Relaxed structures from a DFT study of interstitial P in HfZrO4 (P21)

They can include metastable forms and reference structures, such as a clean host or a free molecule. Learned potentials proposed many of the starting structures, and made any amorphous part.

A periodic cell (Hf32O128PZr32, charge +5), relaxed in r2SCAN:
193
Lattice="10.1016 -10.1551 -0.0009 -10.1016 -10.1551 0.0009 -10.097 0 -10.5312" pbc="T T T"
Hf -9.138 -15.174 -10.417
Hf -19.088 -10.181 -10.352
Hf -13.918 -10.12 -10.358
Hf -3.837 -10.13 -10.352
Hf -13.704 -5.133 -10.447
Hf -8.907 -5.061 -10.357
Hf -13.95 -15.196 -10.338
Hf -8.893 -10.128 -10.35
O -7.592 -16.648 -9.933
P -6.405 -15.427 -9.905
O -7.867 -11.956 -9.814
O -12.896 -11.854 -9.811
O -2.802 -11.913 -9.802
O -7.905 -6.865 -9.819
O -2.784 -6.823 -9.783
O -7.86 -1.725 -9.792
O -13 -6.87 -9.733
O -5.329 -14.151 -9.62
O -10.203 -13.905 -9.268
O -10.292 -8.861 -9.335
O -5.229 -8.898 -9.328
O -0.158 -8.856 -9.286
O -15.237 -8.814 -9.345
O -10.289 -3.78 -9.328
O -5.216 -3.766 -9.317
O -10.139 -16.466 -9.104
O -5.201 -11.502 -9.143
O -15.298 -11.366 -9.139
O -10.247 -11.384 -9.117
O -0.139 -11.394 -9.117
O -10.304 -6.332 -9.107
O -5.194 -6.329 -9.088
O -7.709 -19.225 -8.905
O -5.444 -16.321 -8.836
O -7.518 -14.686 -8.759
O -2.916 -14.504 -8.67
O -12.936 -14.453 -8.609
O -12.948 -9.369 -8.606
O -7.933 -9.443 -8.606
O -2.862 -9.413 -8.615
O -7.936 -4.36 -8.601
Zr -8.894 -7.586 -8.053
Zr -8.925 -17.748 -7.964
Zr -13.953 -12.657 -8.048
Zr -3.779 -12.67 -8.045
Zr -8.908 -12.58 -8.015
Zr -13.953 -7.601 -7.971
Zr -3.847 -7.59 -8.042
Zr -8.881 -2.544 -8.044
Zr -6.209 -10.14 -7.75
Zr -11.293 -15.202 -7.686
Zr -16.305 -10.134 -7.736
Zr -11.273 -10.112 -7.726
Zr -1.171 -10.12 -7.735
Zr -6.215 -5.053 -7.716
Zr -11.254 -5.042 -7.711
Zr -6.243 -15.251 -7.196
O -7.172 -11.984 -7.166
O -12.231 -11.948 -7.179
O -2.152 -11.95 -7.178
O -7.193 -6.889 -7.179
O -2.141 -6.874 -7.161
O -7.201 -1.753 -7.192
O -12.283 -6.846 -7.145
O -7.29 -17.027 -7.002
O -9.862 -13.955 -6.684
O -14.994 -8.878 -6.663
O -9.914 -8.857 -6.668
O -4.839 -8.881 -6.693
O 0.234 -8.868 -6.682
O -9.914 -3.787 -6.661
O -4.839 -3.789 -6.678
O -4.812 -13.931 -6.597
O -14.937 -11.393 -6.483
O -9.862 -11.403 -6.484
O -4.819 -11.404 -6.493
O 0.201 -11.401 -6.46
O -9.898 -6.312 -6.457
O -9.916 -16.484 -6.406
O -4.856 -6.338 -6.39
O -4.868 -16.534 -6.285
O -2.191 -14.458 -5.971
O -12.314 -9.352 -5.98
O -7.229 -9.392 -6.003
O -2.155 -9.385 -5.989
O 2.824 -9.407 -6.029
O -7.263 -4.27 -5.98
O -2.17 -4.306 -5.966
O -7.346 -14.343 -5.82
Hf -11.255 -12.662 -5.438
Hf -1.143 -12.68 -5.419
Hf -6.168 -12.602 -5.374
Hf -11.26 -7.586 -5.42
Hf -6.219 -7.637 -5.443
Hf -1.145 -7.612 -5.415
Hf -6.191 -2.523 -5.439
Hf -6.253 -17.843 -5.307
Hf -3.825 -10.161 -5.16
Hf -13.939 -10.154 -5.084
Hf 1.191 -10.162 -5.085
Hf -8.915 -10.123 -5.106
Hf -3.837 -5.065 -5.079
Hf -8.906 -5.05 -5.099
Hf -8.984 -15.235 -5.004
Hf -3.8 -15.214 -4.997
O -2.814 -11.947 -4.559
O 2.225 -11.934 -4.554
O -2.814 -1.755 -4.579
O -2.799 -16.978 -4.503
O -7.829 -11.855 -4.524
O -2.773 -6.86 -4.521
O -7.818 -6.779 -4.545
O 2.205 -6.849 -4.488
O -0.166 -13.935 -4.053
O -10.28 -8.862 -4.077
O -5.18 -8.904 -4.118
O -0.162 -8.876 -4.055
O -5.244 -3.843 -4.127
O -0.188 -3.777 -4.053
O -5.232 -13.943 -4.027
O 4.885 -8.906 -4.038
O -0.149 -16.47 -3.857
O -10.244 -11.402 -3.886
O -5.167 -11.411 -3.894
O -0.161 -11.406 -3.862
O 4.886 -11.435 -3.866
O -5.214 -16.504 -3.764
O -0.199 -6.342 -3.791
O -5.101 -6.376 -3.692
O -2.814 -9.458 -3.404
O -7.905 -9.385 -3.411
O 2.204 -9.407 -3.361
O -2.841 -4.293 -3.385
O -2.866 -19.568 -3.342
O -7.96 -14.535 -3.286
O -2.856 -14.477 -3.3
O 2.171 -14.495 -3.284
Zr -3.847 -17.745 -2.75
Zr -8.869 -12.675 -2.793
Zr 1.201 -12.651 -2.818
Zr -3.84 -12.648 -2.768
Zr -3.729 -7.735 -2.85
Zr -8.911 -7.606 -2.827
Zr 1.21 -7.59 -2.751
Zr -3.835 -2.522 -2.811
Zr -6.225 -10.172 -2.589
Zr -6.24 -5.12 -2.551
Zr -1.172 -15.217 -2.471
Zr -1.112 -10.153 -2.46
Zr -11.266 -10.133 -2.5
Zr 3.902 -10.123 -2.472
Zr -1.167 -4.993 -2.462
Zr -6.216 -15.186 -2.416
O -7.123 -12.048 -1.968
O -2.143 -17.022 -1.888
O 2.903 -11.975 -1.905
O -2.132 -11.943 -1.885
O -7.214 -7.023 -1.941
O 2.877 -6.861 -1.857
O -2.135 -1.769 -1.924
O -2.515 -6.56 -1.676
O -4.917 -3.793 -1.548
O -4.815 -13.916 -1.365
O 0.219 -13.935 -1.388
O -9.895 -8.868 -1.389
O 0.167 -8.854 -1.375
O 5.24 -8.856 -1.389
O -4.957 -8.739 -1.438
O 0.217 -3.779 -1.389
O 0.189 -16.497 -1.174
O -9.863 -11.399 -1.22
O 0.217 -11.397 -1.193
O 5.294 -11.375 -1.212
O -4.816 -11.33 -1.223
O 0.093 -6.328 -1.177
O -4.845 -16.47 -1.142
O -7.308 -9.639 -0.841
O -2.27 -9.256 -0.804
O -2.131 -14.466 -0.654
O 2.866 -9.409 -0.711
O 7.92 -9.384 -0.701
O 2.871 -4.294 -0.655
O -2.16 -4.155 -0.749
O 2.878 -14.554 -0.569
O -5.454 -6.025 -0.574
Hf -1.197 -17.791 -0.166
Hf -6.193 -12.647 -0.165
Hf 3.928 -12.554 -0.228
Hf -6.435 -8.02 -0.167
Hf -1.122 -2.466 -0.173
Hf -1.17 -12.646 -0.145
Hf -1.167 -7.601 -0.113
Hf 3.892 -7.594 -0.144

A periodic cell (Hf32O128PZr32, charge -2, atomic moments summing to 0.6 μB), relaxed in r2SCAN:
193
Lattice="10.1016 -10.1551 -0.0009 -10.1016 -10.1551 0.0009 -10.097 0 -10.5312" pbc="T T T"
Hf -13.979 -15.221 -10.36
Hf -9.012 -15.024 -10.366
Hf -13.917 -10.22 -10.368
Hf -8.921 -10.107 -10.359
Hf -3.857 -10.138 -10.374
Hf -13.945 -5.026 -10.361
Hf -8.919 -5.049 -10.361
Hf -19 -10.119 -10.322
P -8.021 -17.321 -9.994
O -2.863 -11.973 -9.871
O -7.903 -11.889 -9.853
O -12.966 -6.874 -9.85
O -2.863 -6.89 -9.851
O -7.954 -1.916 -9.918
O -12.952 -11.977 -9.814
O -7.906 -6.865 -9.847
O -5.227 -13.919 -9.352
O -15.21 -8.917 -9.387
O -5.242 -8.86 -9.354
O -10.355 -13.851 -9.304
O -10.287 -8.836 -9.32
O -10.299 -3.791 -9.342
O -5.255 -3.794 -9.336
O -5.249 -16.474 -9.189
O -0.246 -11.424 -9.191
O -0.291 -8.862 -9.213
O -10.353 -16.399 -9.143
O -15.341 -11.419 -9.135
O -10.272 -11.358 -9.127
O -5.237 -11.39 -9.144
O -10.292 -6.321 -9.132
O -5.246 -6.326 -9.147
O -7.896 -14.333 -8.726
O -13.032 -14.544 -8.595
O -2.885 -14.516 -8.62
O -12.946 -9.454 -8.603
O -2.935 -9.503 -8.586
O -7.938 -9.403 -8.613
O -7.964 -4.387 -8.597
O -8.188 -20.085 -8.439
Zr -3.86 -12.649 -8.097
Zr -14.012 -7.613 -8.059
Zr -8.92 -7.58 -8.071
Zr -3.874 -7.598 -8.08
Zr -8.911 -2.469 -8.099
Zr -13.982 -12.675 -8.042
Zr -8.913 -12.619 -8.047
Zr -8.839 -17.862 -7.76
Zr -6.223 -10.094 -7.753
Zr -11.309 -15.244 -7.725
Zr -6.275 -15.12 -7.716
Zr -16.372 -10.141 -7.697
Zr -11.274 -10.127 -7.711
Zr -1.171 -10.147 -7.74
Zr -11.281 -5.055 -7.736
Zr -6.245 -5.048 -7.74
O -6.794 -18.268 -7.53
O -12.248 -11.982 -7.196
O -2.14 -12.019 -7.214
O -7.196 -11.877 -7.205
O -12.287 -6.917 -7.192
O -7.2 -6.903 -7.204
O -2.204 -6.949 -7.184
O -7.161 -1.964 -7.203
O -7.754 -16.287 -6.895
O -9.897 -13.992 -6.716
O -4.848 -13.924 -6.681
O -9.89 -8.863 -6.658
O -4.869 -8.848 -6.673
O -9.907 -3.804 -6.685
O -4.873 -3.794 -6.656
O -14.777 -8.926 -6.581
O -4.957 -16.481 -6.517
O -14.943 -11.425 -6.467
O -4.813 -11.372 -6.504
O 0.192 -11.446 -6.464
O 0.197 -8.953 -6.519
O -9.92 -6.334 -6.474
O -4.851 -6.315 -6.488
O -9.885 -11.421 -6.447
O 0.003 -6.382 -6.393
O -2.201 -14.509 -5.968
O -7.245 -14.202 -5.964
O -7.238 -9.39 -5.955
O -2.204 -9.431 -5.984
O -2.226 -4.305 -5.966
O -12.218 -9.45 -5.909
O -7.223 -4.383 -5.934
O 2.966 -9.722 -5.758
Hf -6.241 -17.888 -5.549
Hf -11.257 -12.711 -5.436
Hf -1.175 -12.709 -5.449
Hf -6.191 -12.581 -5.44
Hf -1.21 -7.654 -5.38
Hf -11.273 -7.611 -5.431
Hf -6.213 -7.586 -5.448
Hf -6.225 -2.521 -5.442
Hf -8.795 -15.335 -5.252
Hf -3.914 -15.227 -5.115
Hf -13.95 -10.151 -5.077
Hf -8.92 -10.12 -5.085
Hf -3.866 -10.136 -5.105
Hf -8.935 -5.066 -5.109
Hf -3.903 -5.033 -5.114
Hf 1.168 -10.221 -5.028
O -2.856 -17.021 -4.583
O 2.159 -12.068 -4.558
O -2.838 -11.951 -4.579
O 2.196 -7.064 -4.589
O -7.919 -6.883 -4.591
O -2.853 -6.827 -4.58
O -2.837 -1.824 -4.564
O -7.858 -11.858 -4.544
O -0.203 -13.963 -4.072
O -5.237 -13.915 -4.083
O -5.227 -8.858 -4.09
O 4.855 -8.85 -4.052
O -5.254 -3.783 -4.051
O -0.163 -3.809 -4.108
O -0.208 -8.899 -4.005
O -10.276 -8.85 -4.033
O -5.219 -16.464 -3.878
O -0.186 -16.49 -3.873
O -10.274 -11.408 -3.866
O -5.184 -11.391 -3.87
O 4.886 -11.407 -3.857
O -5.234 -6.316 -3.912
O -0.185 -11.439 -3.845
O -0.139 -6.357 -3.848
O -7.93 -14.601 -3.412
O -2.908 -14.531 -3.361
O -2.842 -9.408 -3.392
O -2.878 -19.586 -3.328
O 2.128 -14.578 -3.325
O 2.108 -9.527 -3.263
O -7.943 -9.42 -3.321
O -2.889 -4.371 -3.343
Zr -8.911 -12.709 -2.852
Zr -3.825 -7.578 -2.874
Zr -3.867 -17.738 -2.807
Zr -3.862 -12.683 -2.804
Zr 1.198 -12.691 -2.787
Zr -8.884 -7.567 -2.802
Zr 1.191 -7.613 -2.783
Zr -3.851 -2.524 -2.791
Zr -6.223 -15.212 -2.489
Zr -1.207 -15.226 -2.486
Zr -6.25 -10.181 -2.484
Zr -1.162 -10.12 -2.457
Zr 3.883 -10.124 -2.468
Zr -6.233 -5.059 -2.477
Zr -1.142 -5.067 -2.512
Zr -11.25 -10.113 -2.444
O -7.153 -12.089 -1.998
O -7.066 -6.984 -2.011
O -2.101 -6.945 -1.962
O -2.138 -17.055 -1.919
O -2.17 -11.953 -1.922
O 2.906 -11.974 -1.941
O 2.915 -6.914 -1.947
O -2.145 -1.8 -1.929
O -4.755 -8.944 -1.498
O -4.854 -13.966 -1.409
O 0.127 -13.909 -1.413
O 0.195 -8.859 -1.37
O 5.254 -8.865 -1.405
O -9.889 -8.834 -1.362
O -4.877 -3.791 -1.399
O 0.196 -3.787 -1.432
O -4.707 -6.302 -1.302
O -4.842 -16.491 -1.214
O 0.221 -16.429 -1.224
O -9.872 -11.387 -1.224
O -4.83 -11.45 -1.212
O 0.205 -11.391 -1.199
O 5.245 -11.404 -1.206
O 0.208 -6.319 -1.192
O 2.808 -14.426 -0.762
O -2.208 -14.469 -0.703
O -7.113 -9.639 -0.675
O -2.162 -9.428 -0.688
O 2.868 -9.391 -0.694
O 7.935 -9.406 -0.679
O 2.864 -4.372 -0.715
O -2.18 -4.334 -0.724
Hf -5.848 -7.686 -0.293
Hf -6.228 -12.695 -0.187
Hf 3.865 -12.665 -0.174
Hf -1.184 -12.642 -0.182
Hf -1.17 -7.587 -0.167
Hf 3.881 -7.592 -0.181
Hf -1.146 -2.511 -0.192
Hf -1.125 -17.728 -0.112

A periodic cell (Hf32O128PZr32, atomic moments summing to 0.7 μB), relaxed in r2SCAN:
193
Lattice="10.1016 -10.1551 -0.0009 -10.1016 -10.1551 0.0009 -10.097 0 -10.5312" pbc="T T T"
Hf -13.967 -15.219 -10.353
Hf -9.243 -14.904 -10.39
Hf -13.927 -10.209 -10.372
Hf -8.921 -10.099 -10.367
Hf -3.863 -10.139 -10.369
Hf -8.911 -5.048 -10.351
Hf -19.004 -10.132 -10.331
Hf -13.964 -5.123 -10.331
P -7.355 -16.299 -10.026
O -7.918 -1.848 -9.872
O -7.868 -17.866 -9.844
O -12.989 -11.976 -9.82
O -7.924 -11.886 -9.833
O -2.843 -11.924 -9.841
O -12.877 -6.89 -9.836
O -7.884 -6.856 -9.829
O -2.81 -6.856 -9.824
O -5.277 -13.963 -9.351
O -15.292 -8.909 -9.35
O -5.232 -8.866 -9.341
O -0.233 -8.853 -9.288
O -10.277 -8.824 -9.321
O -10.278 -3.771 -9.33
O -5.247 -3.799 -9.33
O -10.491 -13.799 -9.231
O -0.191 -11.4 -9.159
O -10.304 -11.332 -9.153
O -10.194 -16.423 -9.144
O -15.337 -11.43 -9.12
O -5.239 -11.409 -9.135
O -10.255 -6.3 -9.125
O -5.216 -6.338 -9.124
O -4.939 -16.425 -8.912
O -13.039 -14.555 -8.563
O -2.845 -14.459 -8.64
O -8.021 -14.314 -8.581
O -12.968 -9.482 -8.624
O -7.937 -9.415 -8.603
O -2.903 -9.447 -8.608
O -7.937 -4.362 -8.592
O -8.053 -19.864 -8.468
Zr -3.867 -12.68 -8.087
Zr -8.908 -7.574 -8.061
Zr -3.854 -7.592 -8.066
Zr -8.9 -2.488 -8.078
Zr -8.975 -17.827 -7.985
Zr -13.978 -12.692 -8.034
Zr -8.938 -12.585 -8.032
Zr -13.898 -7.642 -7.998
Zr -11.302 -15.191 -7.693
Zr -6.263 -15.221 -7.743
Zr -16.334 -10.182 -7.714
Zr -1.197 -10.151 -7.745
Zr -11.274 -10.113 -7.719
Zr -6.225 -10.122 -7.739
Zr -6.229 -5.06 -7.734
Zr -11.265 -5.027 -7.741
O -7.224 -17.084 -7.242
O -12.264 -11.967 -7.179
O -2.158 -11.975 -7.195
O -7.218 -11.924 -7.166
O -12.233 -6.863 -7.169
O -7.186 -6.898 -7.193
O -2.126 -6.907 -7.197
O -7.165 -1.889 -7.179
O -4.861 -13.953 -6.69
O -14.978 -8.889 -6.661
O -4.861 -8.87 -6.688
O -9.913 -8.85 -6.653
O -9.904 -3.778 -6.678
O -9.929 -13.926 -6.63
O 0.169 -8.879 -6.634
O -4.867 -3.798 -6.642
O -9.907 -16.485 -6.46
O -4.847 -11.412 -6.486
O 0.2 -11.405 -6.473
O -9.888 -6.315 -6.467
O -4.835 -6.334 -6.465
O -4.897 -16.5 -6.382
O -14.954 -11.419 -6.447
O -9.928 -11.379 -6.446
O -7.254 -14.479 -5.974
O -2.197 -14.478 -5.967
O -12.322 -9.361 -5.971
O -7.248 -9.39 -5.965
O -2.196 -9.391 -5.986
O 2.853 -9.41 -5.952
O -2.209 -4.32 -5.951
O -7.23 -4.349 -5.945
Hf -6.219 -12.691 -5.463
Hf -6.22 -17.775 -5.416
Hf -11.281 -12.669 -5.418
Hf -1.165 -12.683 -5.444
Hf -11.259 -7.579 -5.426
Hf -6.215 -7.605 -5.441
Hf -1.171 -7.597 -5.424
Hf -6.214 -2.543 -5.414
Hf -8.936 -15.2 -5.093
Hf -3.89 -15.227 -5.109
Hf -3.855 -10.152 -5.126
Hf -13.971 -10.15 -5.079
Hf -8.921 -10.127 -5.093
Hf 1.18 -10.147 -5.09
Hf -8.917 -5.056 -5.105
Hf -3.897 -5.055 -5.086
O -2.834 -17.007 -4.552
O 2.203 -11.95 -4.571
O -7.881 -11.923 -4.564
O -2.833 -11.949 -4.571
O -7.908 -6.873 -4.58
O 2.205 -6.853 -4.588
O -2.846 -6.845 -4.586
O -2.864 -1.801 -4.55
O -5.255 -13.962 -4.078
O -0.184 -13.944 -4.081
O -5.228 -8.893 -4.106
O -0.175 -8.858 -4.069
O 4.873 -8.872 -4.062
O -10.296 -8.857 -4.05
O -5.261 -3.808 -4.033
O -0.208 -3.781 -4.047
O -0.184 -16.474 -3.874
O -5.201 -11.451 -3.91
O -10.283 -11.399 -3.862
O -0.17 -11.403 -3.864
O -5.239 -6.336 -3.873
O -0.177 -6.32 -3.872
O -5.217 -16.499 -3.822
O 4.873 -11.419 -3.847
O -2.844 -9.422 -3.399
O -2.876 -19.598 -3.339
O -7.96 -14.534 -3.344
O -2.904 -14.515 -3.344
O 2.158 -14.536 -3.329
O -7.955 -9.45 -3.343
O 2.17 -9.428 -3.348
O -2.902 -4.371 -3.332
Zr -3.819 -7.598 -2.853
Zr -3.851 -17.752 -2.786
Zr -8.93 -12.682 -2.8
Zr -3.871 -12.692 -2.805
Zr 1.21 -12.652 -2.81
Zr -8.93 -7.586 -2.819
Zr 1.199 -7.574 -2.807
Zr -3.877 -2.54 -2.769
Zr -6.249 -10.252 -2.572
Zr -6.232 -15.216 -2.468
Zr -1.212 -15.204 -2.503
Zr -1.155 -10.099 -2.486
Zr 3.876 -10.123 -2.463
Zr -1.181 -5.054 -2.456
Zr -11.269 -10.126 -2.446
Zr -6.247 -5.106 -2.437
O -7.16 -12.1 -1.994
O -7.165 -7.031 -1.994
O -2.1 -6.936 -1.96
O -2.13 -17.051 -1.922
O -2.189 -11.922 -1.93
O 2.892 -11.928 -1.93
O 2.912 -6.908 -1.932
O -2.152 -1.813 -1.922
O 0.065 -13.831 -1.458
O -4.771 -9.008 -1.528
O -4.854 -13.98 -1.406
O 5.253 -8.882 -1.404
O -9.878 -8.836 -1.371
O 0.209 -8.842 -1.413
O -4.926 -3.842 -1.386
O 0.183 -3.779 -1.395
O -4.835 -16.502 -1.184
O 0.203 -16.399 -1.194
O -4.841 -11.467 -1.215
O -9.887 -11.386 -1.199
O 0.204 -11.36 -1.218
O 5.252 -11.429 -1.195
O -4.746 -6.424 -1.242
O 0.222 -6.306 -1.204
O -7.143 -9.677 -0.758
O -2.193 -14.465 -0.686
O 2.688 -14.33 -0.749
O -2.16 -9.437 -0.694
O 2.867 -9.388 -0.7
O 7.921 -9.383 -0.698
O 2.872 -4.36 -0.692
O -2.205 -4.329 -0.706
Hf -6.053 -7.927 -0.37
Hf -1.143 -17.73 -0.165
Hf -6.219 -12.699 -0.179
Hf 3.847 -12.662 -0.16
Hf -1.229 -12.565 -0.205
Hf -1.136 -7.591 -0.176
Hf 3.886 -7.597 -0.167
Hf -1.17 -2.52 -0.168

A periodic cell (Hf32O128PZr32, charge +2, atomic moments summing to 0.7 μB), relaxed in r2SCAN:
193
Lattice="10.1016 -10.1551 -0.0009 -10.1016 -10.1551 0.0009 -10.097 0 -10.5312" pbc="T T T"
Hf -13.999 -15.235 -10.35
Hf -13.947 -10.208 -10.367
Hf -19.022 -10.146 -10.369
Hf -8.921 -10.149 -10.353
Hf -3.87 -10.131 -10.35
Hf -8.93 -5.07 -10.352
Hf -9.402 -15.143 -10.324
Hf -13.94 -5.142 -10.338
P -6.797 -15.564 -10.128
O -7.865 -16.788 -9.93
O -12.986 -11.994 -9.817
O -7.899 -11.957 -9.806
O -2.845 -11.936 -9.819
O -12.886 -6.89 -9.831
O -7.897 -6.871 -9.825
O -2.879 -6.903 -9.838
O -7.882 -1.751 -9.809
O -15.298 -8.933 -9.368
O -5.261 -13.936 -9.335
O -10.283 -8.873 -9.32
O -5.243 -8.878 -9.323
O -0.173 -8.859 -9.337
O -10.304 -3.79 -9.326
O -5.267 -3.807 -9.322
O -10.5 -13.879 -9.233
O -10.347 -16.496 -9.107
O -15.335 -11.442 -9.109
O -10.279 -11.403 -9.137
O -5.232 -11.406 -9.142
O -0.171 -11.402 -9.13
O -10.266 -6.329 -9.113
O -5.251 -6.344 -9.125
O -5.066 -16.6 -8.994
O -7.905 -19.486 -8.657
O -13.066 -14.584 -8.557
O -8.093 -14.573 -8.616
O -2.892 -14.515 -8.612
O -12.966 -9.501 -8.617
O -7.942 -9.441 -8.605
O -2.879 -9.432 -8.618
O -7.949 -4.352 -8.6
Zr -3.848 -12.687 -8.06
Zr -8.918 -7.6 -8.058
Zr -3.884 -7.594 -8.061
Zr -8.926 -2.525 -8.054
Zr -8.966 -17.773 -8.001
Zr -13.986 -12.697 -8.032
Zr -8.926 -12.668 -8.038
Zr -13.885 -7.694 -8.004
Zr -16.344 -10.149 -7.752
Zr -11.26 -10.151 -7.721
Zr -1.194 -10.155 -7.738
Zr -6.241 -10.136 -7.729
Zr -11.276 -5.056 -7.722
Zr -6.247 -5.071 -7.733
Zr -6.208 -15.251 -7.613
Zr -11.359 -15.208 -7.647
O -7.234 -17.063 -7.204
O -12.26 -11.991 -7.174
O -7.212 -11.991 -7.186
O -2.154 -11.986 -7.184
O -12.235 -6.888 -7.166
O -7.208 -6.91 -7.179
O -2.166 -6.913 -7.171
O -7.227 -1.807 -7.168
O -14.995 -8.902 -6.674
O -9.917 -8.877 -6.653
O -4.866 -8.888 -6.678
O 0.182 -8.876 -6.68
O -9.922 -3.796 -6.658
O -4.892 -3.806 -6.654
O -9.932 -13.953 -6.629
O -4.843 -13.961 -6.642
O -9.92 -16.5 -6.453
O -14.964 -11.429 -6.455
O -9.902 -11.416 -6.465
O -4.859 -11.424 -6.48
O 0.189 -11.412 -6.457
O -4.857 -6.346 -6.472
O -4.886 -16.507 -6.398
O -9.895 -6.332 -6.445
O -7.271 -14.473 -5.973
O -2.197 -14.493 -5.951
O -12.326 -9.387 -5.978
O -7.249 -9.419 -5.969
O -2.192 -9.42 -5.971
O 2.826 -9.416 -5.982
O -7.264 -4.329 -5.943
O -2.221 -4.316 -5.933
Hf -6.24 -17.795 -5.416
Hf -11.271 -12.677 -5.417
Hf -6.224 -12.685 -5.429
Hf -1.173 -12.698 -5.422
Hf -11.265 -7.607 -5.417
Hf -6.221 -7.63 -5.445
Hf -1.171 -7.626 -5.426
Hf -6.231 -2.534 -5.429
Hf -8.949 -15.222 -5.077
Hf -3.879 -15.232 -5.078
Hf -13.976 -10.174 -5.085
Hf -8.924 -10.152 -5.095
Hf -3.867 -10.171 -5.113
Hf 1.178 -10.168 -5.085
Hf -8.925 -5.081 -5.081
Hf -3.901 -5.073 -5.107
O -2.863 -11.977 -4.569
O -7.898 -11.948 -4.553
O -2.835 -6.862 -4.581
O 2.201 -6.868 -4.571
O -2.834 -17.01 -4.548
O 2.196 -11.957 -4.533
O -7.882 -6.864 -4.547
O -2.862 -1.813 -4.543
O -5.267 -13.965 -4.055
O -10.291 -8.884 -4.06
O -5.226 -8.895 -4.084
O -0.18 -8.884 -4.068
O 4.852 -8.899 -4.071
O -5.256 -3.822 -4.071
O -0.184 -13.967 -4.048
O -0.222 -3.806 -4.044
O -10.283 -11.424 -3.869
O -5.238 -11.432 -3.878
O -0.189 -11.429 -3.854
O -5.222 -6.359 -3.904
O -0.176 -6.338 -3.868
O -5.237 -16.511 -3.837
O -0.168 -16.51 -3.842
O 4.863 -11.444 -3.845
O -2.865 -9.476 -3.369
O -7.943 -9.441 -3.356
O -2.891 -19.606 -3.349
O -7.961 -14.531 -3.339
O -2.914 -14.519 -3.323
O 2.17 -14.541 -3.267
O 2.169 -9.448 -3.344
O -2.935 -4.407 -3.316
Zr -3.787 -7.632 -2.855
Zr -3.888 -17.77 -2.797
Zr -8.929 -12.698 -2.784
Zr -3.894 -12.685 -2.798
Zr 1.182 -12.677 -2.793
Zr -8.909 -7.626 -2.792
Zr 1.187 -7.596 -2.796
Zr -3.874 -2.566 -2.783
Zr -6.195 -5.156 -2.554
Zr -6.24 -15.231 -2.457
Zr -1.233 -15.249 -2.497
Zr -11.288 -10.162 -2.482
Zr -6.249 -10.182 -2.503
Zr -1.159 -10.131 -2.466
Zr 3.866 -10.149 -2.471
Zr -1.187 -5.082 -2.466
O -7.148 -6.953 -1.952
O -2.063 -6.981 -1.966
O -2.183 -17.078 -1.926
O -7.222 -11.987 -1.919
O -2.189 -11.966 -1.918
O 2.89 -12.006 -1.881
O 2.894 -6.925 -1.919
O -2.163 -1.848 -1.927
O -4.83 -8.942 -1.451
O -4.871 -13.97 -1.393
O 0.1 -13.933 -1.387
O -9.924 -8.89 -1.409
O 0.218 -8.884 -1.397
O 5.233 -8.89 -1.403
O -5.028 -3.84 -1.382
O 0.155 -3.807 -1.392
O -4.646 -6.436 -1.308
O -4.87 -16.502 -1.187
O 0.134 -16.512 -1.184
O -9.911 -11.422 -1.196
O -4.875 -11.44 -1.2
O 0.198 -11.415 -1.208
O 5.279 -11.418 -1.2
O 0.216 -6.331 -1.196
O -2.189 -14.523 -0.665
O 2.874 -9.451 -0.686
O -7.249 -9.388 -0.733
O -2.176 -9.446 -0.693
O 7.902 -9.435 -0.71
O -2.247 -4.333 -0.711
O 2.834 -4.325 -0.701
O 2.594 -14.492 -0.555
Hf -6.031 -7.738 -0.298
Hf -1.239 -17.821 -0.18
Hf -6.232 -12.699 -0.156
Hf -1.234 -12.621 -0.196
Hf -1.136 -7.623 -0.172
Hf 3.869 -7.619 -0.161
Hf -1.181 -2.533 -0.17
Hf 3.924 -12.561 -0.141
